Relaxed structures: F-43m ZnS(111)A on R-3m YOF(0001)

4 cells of ZnS(111)A on 4 of YOF(0001), with [1-10] along [1-210]; the film is strained by −0.3% and −0.3% in the plane and +0.3% along its normal. The learned potential PET-MAD placed the film on the substrate, for up to three pairs of terminations. DFT then relaxed up to 6 Å on each side of the interface, with the rest of the substrate held and the rest of the film rigid, and the same atoms of each slab alone.

The interface (24 F, 24 O, 32 S, 24 Y and 32 Zn atoms), relaxed in r2SCAN+rVV10:
136
Lattice="7.5721 0 0 -3.786 6.5576 0 0 0 56" pbc="T T F"
F 1.896 1.097 6.616
F 5.682 1.097 6.616
F 0.003 4.375 6.616
F 3.789 4.375 6.616
Y 0 2.186 7.678
Y 3.786 2.186 7.678
Y -1.893 5.464 7.678
Y 1.893 5.464 7.678
O 0.001 0 8.249
O 3.788 0 8.249
O -1.891 3.279 8.249
O 1.895 3.279 8.249
O 0 2.186 9.934
O 3.787 2.186 9.934
O -1.893 5.465 9.934
O 1.894 5.465 9.934
Y -0.001 0.001 10.497
Y 3.785 0.001 10.497
Y -1.894 3.279 10.497
Y 1.892 3.279 10.497
F 1.893 1.093 11.556
F 5.679 1.093 11.556
F 0 4.372 11.556
F 3.786 4.372 11.556
F 0 0 12.913
F 3.786 0 12.913
F -1.893 3.279 12.913
F 1.893 3.279 12.913
Y 1.893 1.093 13.959
Y 5.679 1.093 13.959
Y 0 4.372 13.959
Y 3.786 4.372 13.959
O 0 2.186 14.514
O 3.786 2.186 14.514
O -1.893 5.465 14.514
O 1.893 5.465 14.514
O 1.893 1.093 16.232
O 5.679 1.093 16.232
O 0 4.372 16.232
O 3.786 4.372 16.232
Y 0 2.186 16.787
Y 3.786 2.186 16.787
Y -1.893 5.465 16.787
Y 1.893 5.465 16.787
F 0 0 17.833
F 3.786 0 17.833
F -1.893 3.279 17.833
F 1.893 3.279 17.833
F 0 2.176 19.2
F 3.786 2.186 19.193
F -1.901 5.469 19.2
F 1.902 5.469 19.2
Y 3.786 -0.001 20.235
Y -1.892 3.279 20.235
Y 1.893 3.279 20.235
Y 0 0 20.265
O 1.899 1.096 20.814
O 5.673 1.096 20.814
O 0 4.372 20.777
O 3.786 4.365 20.814
O 0 0 22.522
O -1.868 3.293 22.487
O 1.869 3.293 22.487
O 0 6.529 22.487
Y 0 4.372 23.029
Y 1.918 1.107 23.066
Y 5.655 1.107 23.066
Y 3.786 4.343 23.066
F 3.786 2.186 23.927
F 0.001 2.195 24.104
F -1.884 5.46 24.104
F 1.885 5.46 24.104
Zn 0.002 2.062 26.26
Zn -1.998 5.526 26.26
Zn 2.001 5.526 26.26
S 2.043 1.178 26.47
S 5.532 1.178 26.47
S 3.788 4.2 26.47
S 0.002 4.371 26.544
Zn 1.909 1.101 28.795
Zn 5.668 1.1 28.795
Zn 3.788 4.356 28.795
Zn 0.002 4.372 28.908
S 0.002 0 29.596
S 3.788 0.008 29.625
S 1.902 3.275 29.625
S 5.674 3.274 29.625
Zn 0.002 0.001 31.94
Zn 3.788 0.001 31.94
Zn -1.891 3.28 31.94
Zn 1.895 3.28 31.94
S 0.002 2.187 32.725
S 3.788 2.187 32.725
S -1.891 5.465 32.725
S 1.895 5.465 32.725
Zn 0.002 2.187 35.048
Zn 3.788 2.187 35.048
Zn -1.891 5.465 35.048
Zn 1.895 5.465 35.048
S 1.895 1.094 35.834
S 5.681 1.094 35.834
S 0.002 4.372 35.834
S 3.788 4.372 35.834
Zn 1.895 1.094 38.157
Zn 5.681 1.094 38.157
Zn 0.002 4.372 38.157
Zn 3.788 4.372 38.157
S 0.002 0.001 38.942
S 3.788 0.001 38.942
S -1.891 3.28 38.942
S 1.895 3.28 38.942
Zn 0.002 0.001 41.266
Zn 3.788 0.001 41.266
Zn -1.891 3.28 41.266
Zn 1.895 3.28 41.266
S 0.002 2.187 42.051
S 3.788 2.187 42.051
S -1.891 5.465 42.051
S 1.895 5.465 42.051
Zn -0.085 2.239 44.369
Zn 3.875 2.239 44.367
Zn -1.89 5.367 44.367
Zn 1.895 5.467 44.408
S 1.896 1.096 44.792
S 5.68 1.09 45.262
S 0.007 4.377 45.26
S 3.783 4.377 45.26
Zn 1.901 1.09 46.961
Zn 5.682 1.218 47.666
Zn -0.102 4.316 47.666
Zn 3.893 4.314 47.666
S 0.098 0.059 48.281
S 3.691 0.06 48.285
S 1.894 3.168 48.277
S -1.891 3.282 48.58
Zn 1.889 1.098 49.336

The strained slab of F-43m ZnS(111)A alone (32 S and 32 Zn atoms), relaxed in r2SCAN+rVV10:
64
Lattice="7.5721 0 0 -3.786 6.5576 0 0 0 36" pbc="T T F"
Zn 0.003 2.055 6.516
Zn -2.005 5.534 6.515
Zn 2.013 5.534 6.516
S 2.04 1.178 6.618
S 5.539 1.178 6.616
S 3.79 4.208 6.615
S 0.004 4.375 6.663
Zn 1.913 1.1 8.94
Zn 5.675 1.099 8.938
Zn 3.794 4.355 8.937
Zn 0.008 4.372 9.041
S 3.794 0.007 9.774
S 1.907 3.276 9.774
S 5.681 3.274 9.774
S -3.779 6.556 9.753
Zn -1.884 3.275 12.089
Zn 1.902 3.275 12.089
Zn -3.777 6.554 12.089
Zn 0.009 6.554 12.089
S 0.009 2.182 12.874
S 3.795 2.182 12.874
S -1.884 5.461 12.874
S 1.902 5.461 12.874
Zn 0.009 2.182 15.198
Zn 3.795 2.182 15.198
Zn -1.884 5.461 15.198
Zn 1.902 5.461 15.198
S 1.902 1.089 15.983
S 5.688 1.089 15.983
S 0.009 4.368 15.983
S 3.795 4.368 15.983
Zn 1.902 1.089 18.306
Zn 5.688 1.089 18.306
Zn 0.009 4.368 18.306
Zn 3.795 4.368 18.306
S -1.884 3.275 19.091
S 1.902 3.275 19.091
S -3.777 6.554 19.091
S 0.009 6.554 19.091
Zn -1.884 3.275 21.415
Zn 1.902 3.275 21.415
Zn -3.777 6.554 21.415
Zn 0.009 6.554 21.415
S 0.009 2.182 22.2
S 3.795 2.182 22.2
S -1.884 5.461 22.2
S 1.902 5.461 22.2
Zn -0.078 2.235 24.518
Zn 3.882 2.235 24.516
Zn -1.883 5.362 24.516
Zn 1.903 5.463 24.557
S 1.904 1.092 24.941
S 5.687 1.086 25.411
S 0.014 4.373 25.409
S 3.791 4.372 25.409
Zn 1.909 1.086 27.11
Zn 5.689 1.214 27.815
Zn -0.094 4.311 27.816
Zn 3.9 4.31 27.815
S 0.106 0.055 28.43
S 3.699 0.055 28.434
S 1.902 3.164 28.427
S -1.883 3.278 28.729
Zn 1.896 1.094 29.485

The interface (24 F, 24 O, 32 S, 24 Y and 32 Zn atoms), relaxed in r2SCAN+rVV10:
136
Lattice="7.5721 0 0 -3.786 6.5576 0 0 0 57.6" pbc="T T F"
F 1.896 1.097 7.013
F 5.682 1.097 7.013
F 0.003 4.375 7.013
F 3.789 4.375 7.013
Y 0 2.186 8.075
Y 3.786 2.186 8.075
Y -1.893 5.464 8.075
Y 1.893 5.464 8.075
O 0.001 0 8.646
O 3.788 0 8.646
O -1.891 3.279 8.646
O 1.895 3.279 8.646
O 0 2.186 10.331
O 3.787 2.186 10.331
O -1.893 5.465 10.331
O 1.894 5.465 10.331
Y -0.001 0.001 10.894
Y 3.785 0.001 10.894
Y -1.894 3.279 10.894
Y 1.892 3.279 10.894
F 1.893 1.093 11.953
F 5.679 1.093 11.953
F 0 4.372 11.953
F 3.786 4.372 11.953
F 0 0 13.31
F 3.786 0 13.31
F -1.893 3.279 13.31
F 1.893 3.279 13.31
Y 1.893 1.093 14.356
Y 5.679 1.093 14.356
Y 0 4.372 14.356
Y 3.786 4.372 14.356
O 0 2.186 14.912
O 3.786 2.186 14.912
O -1.893 5.465 14.912
O 1.893 5.465 14.912
O 1.893 1.093 16.629
O 5.679 1.093 16.629
O 0 4.372 16.629
O 3.786 4.372 16.629
Y 0 2.186 17.184
Y 3.786 2.186 17.184
Y -1.893 5.465 17.184
Y 1.893 5.465 17.184
F 0 0 18.231
F 3.786 0 18.231
F -1.893 3.279 18.231
F 1.893 3.279 18.231
F -0.001 2.179 19.601
F 3.786 2.185 19.589
F -1.899 5.467 19.601
F 1.898 5.468 19.601
Y 7.571 -0.001 20.625
Y -1.888 3.281 20.653
Y 1.887 3.281 20.652
Y -0.001 6.551 20.653
O 1.909 1.102 21.209
O 5.662 1.102 21.209
O 0 4.371 21.203
O 3.785 4.352 21.209
O 3.786 6.556 22.817
O -1.873 3.291 22.934
O 1.872 3.29 22.935
O -0.001 6.532 22.934
Y 1.874 1.082 23.451
Y 5.696 1.082 23.451
Y 0 4.371 23.513
Y 3.785 4.392 23.451
F -0.002 2.006 24.55
F 3.786 2.185 24.585
F -2.048 5.553 24.554
F 2.045 5.553 24.551
S 0.006 4.361 26.405
Zn -1.69 3.379 27.77
Zn 1.702 3.379 27.77
Zn 0.007 6.319 27.771
S 3.793 2.172 28.246
Zn 3.794 6.543 28.59
S 0.007 2.169 28.87
S -1.887 5.451 28.873
S 1.902 5.451 28.872
Zn 3.793 2.169 30.715
Zn 0.007 2.154 31.175
Zn -1.899 5.455 31.177
Zn 1.913 5.455 31.177
S 1.963 1.112 31.83
S 5.623 1.113 31.83
S 3.794 4.282 31.83
S 0.007 4.354 31.884
Zn 1.901 1.075 34.168
Zn 5.686 1.075 34.168
Zn 0.007 4.354 34.168
Zn 3.793 4.354 34.168
S 1.9 3.261 34.953
S 5.686 3.261 34.953
S 0.007 6.54 34.953
S 3.794 6.54 34.953
Zn 1.9 3.261 37.276
Zn 5.686 3.261 37.276
Zn 0.007 6.54 37.276
Zn 3.794 6.54 37.276
S 0.007 2.168 38.062
S 3.794 2.168 38.062
S -1.886 5.447 38.062
S 1.9 5.447 38.062
Zn 0.007 2.168 40.385
Zn 3.794 2.168 40.385
Zn -1.886 5.447 40.385
Zn 1.9 5.447 40.385
S 1.9 1.075 41.17
S 5.686 1.075 41.17
S 0.007 4.354 41.17
S 3.793 4.354 41.17
Zn 1.901 1.075 43.493
Zn 5.686 1.075 43.493
Zn 0.007 4.354 43.493
Zn 3.793 4.354 43.493
S 1.9 3.261 44.279
S 5.686 3.261 44.279
S 0.007 6.54 44.279
S 3.794 6.54 44.279
Zn 1.9 3.281 46.607
Zn 5.684 3.263 46.595
Zn 0.024 6.532 46.606
Zn 3.777 6.532 46.607
S 0.018 2.164 47.392
S 3.78 2.161 47.395
S 1.899 5.449 47.368
S -1.885 5.463 47.395
Zn -0.373 2.392 49.658
Zn 4.17 2.391 49.659
Zn -1.886 5.016 49.659
Zn 1.902 5.453 49.715
S 5.685 1.041 50.599
S 0.042 4.38 50.592
S 3.76 4.377 50.6

The strained slab of F-43m ZnS(111)A alone (32 S and 32 Zn atoms), relaxed in r2SCAN+rVV10:
64
Lattice="7.5721 0 0 -3.786 6.5576 0 0 0 38.4" pbc="T T F"
S 0.006 4.352 7.043
Zn -1.656 3.393 8.487
Zn 1.668 3.393 8.487
Zn 0.007 6.271 8.487
S 3.792 2.166 8.966
Zn 3.792 6.539 9.383
S 0.006 2.17 9.612
S -1.885 5.444 9.612
S 1.897 5.443 9.612
Zn 3.793 2.165 11.429
Zn 0.007 2.152 11.919
Zn -1.898 5.451 11.919
Zn 1.911 5.45 11.919
S 1.966 1.11 12.564
S 5.621 1.11 12.564
S 3.793 4.275 12.564
S 0.007 4.351 12.624
Zn 1.901 1.07 14.904
Zn 5.687 1.07 14.904
Zn 0.008 4.349 14.904
Zn 3.794 4.349 14.904
S 1.901 3.256 15.69
S 5.687 3.256 15.69
S 0.008 6.535 15.69
S 3.794 6.535 15.69
Zn 1.901 3.256 18.013
Zn 5.687 3.256 18.013
Zn 0.008 6.535 18.013
Zn 3.794 6.535 18.013
S 0.008 2.163 18.798
S 3.794 2.163 18.798
S -1.885 5.442 18.798
S 1.901 5.442 18.798
Zn 0.008 2.163 21.121
Zn 3.794 2.163 21.121
Zn -1.885 5.442 21.121
Zn 1.901 5.442 21.121
S 1.901 1.07 21.907
S 5.687 1.07 21.907
S 0.008 4.349 21.907
S 3.794 4.349 21.907
Zn 1.901 1.07 24.23
Zn 5.687 1.07 24.23
Zn 0.008 4.349 24.23
Zn 3.794 4.349 24.23
S 1.901 3.256 25.015
S 5.687 3.256 25.015
S 0.008 6.535 25.015
S 3.794 6.535 25.015
Zn 1.9 3.276 27.343
Zn 5.685 3.258 27.332
Zn 0.025 6.527 27.342
Zn 3.778 6.527 27.344
S 0.019 2.159 28.128
S 3.781 2.156 28.131
S 1.9 5.443 28.105
S -1.884 5.458 28.131
Zn -0.372 2.387 30.395
Zn 4.171 2.386 30.395
Zn -1.886 5.011 30.396
Zn 1.903 5.448 30.452
S 5.686 1.036 31.335
S 0.043 4.375 31.329
S 3.761 4.372 31.336
